Computed properties of MgAl3O (Pm-3m)

This crystal was modelled from MgSc3O (Pm-3m; itself a constructed crystal) by replacing Sc by Al.

Method
Structure relaxed by r2SCAN in our DFT code. Relaxed separately: the hybrid HSE06 (our DFT code) and PBEsol (our DFT code).

Computing times, on virtual CPUs of a shared AMD EPYC server
Method | k-points | One run
r2SCAN (our DFT code) | 9×9×9 | 16 s on 1 CPU
r2SCAN (VASP) | 9×9×9 | not given
PBEsol (our DFT code) | 9×9×9 | 15 s on 1 CPU
r2SCAN+rVV10 (our DFT code) | 9×9×9 | 9.2 s on 1 CPU
TM (VASP) | 9×9×9 | not given
HSE06 (our DFT code) | 7×7×7 | 32 s on 2 CPUs
RPA@r2SCAN (VASP) | n/a | not given
One run is the wall time to compute the 5-atom cell from scratch, at fixed geometry with those k-points, plus any analysis of its bands, orbitals and charges, which differs between methods. The RPA's time for a cell covers about twenty starts of its program, on the primitive cell and several k-meshes, which count as one run.

A machine-learned potential finds that this structure, once disturbed, distorts and gains at least 437 meV per atom. HSE06 tends to make a metal's bands too wide and its moments too large, so a GGA is often nearer to measurement. The density of states is a broadened average over interpolated bands, and can be 20% or more from the value at the Fermi level itself.

Structure
data_MgAl3O
_symmetry_space_group_name_H-M 'Pm-3m'
_symmetry_Int_Tables_number 221
_cell_length_a 4.269
_cell_length_b 4.269
_cell_length_c 4.269
_cell_angle_alpha 90
_cell_angle_beta 90
_cell_angle_gamma 90
loop_
_atom_site_label
_atom_site_fract_x
_atom_site_fract_y
_atom_site_fract_z
O1 0.5 0.5 0.5
Mg1 0 0 0
Al1 0 0.5 0.5

Stability
At 0 K, r2SCAN finds it unstable, with imaginary vibration at the zone centre (down to 331i cm⁻¹). The RPA's numerical error is about 5 meV per atom in a crystal with a clear gap and 15 in one without, or at times three times that, so it doesn't resolve smaller differences. In RPA@r2SCAN (VASP), at the r2SCAN geometry, this crystal's formation energy from the elements is −0.328 eV/atom.

Properties
Formation energy (eV/atom): r2SCAN gives −0.232, HSE06 gives −0.217, PBEsol gives −0.309
Volume per atom (Å³): r2SCAN gives 15.56, HSE06 gives 16.09, PBEsol gives 15.92
Density of states at E_F (states/eV per atom): r2SCAN gives 0.79, HSE06 gives 0.54, PBEsol gives 0.72
Highest phonon at Γ (cm⁻¹): r2SCAN gives 261, HSE06 gives 242, PBEsol gives 242

It has no band gap in r2SCAN, and the states at the Fermi level are mainly Al p and Al s. It has none in HSE06 either. The machine-learned potential MACE-MPA-0 disagrees on the formation energy, giving −0.714 eV/atom. LDA in the program VASP disagrees on the formation energy, giving −0.433 eV/atom.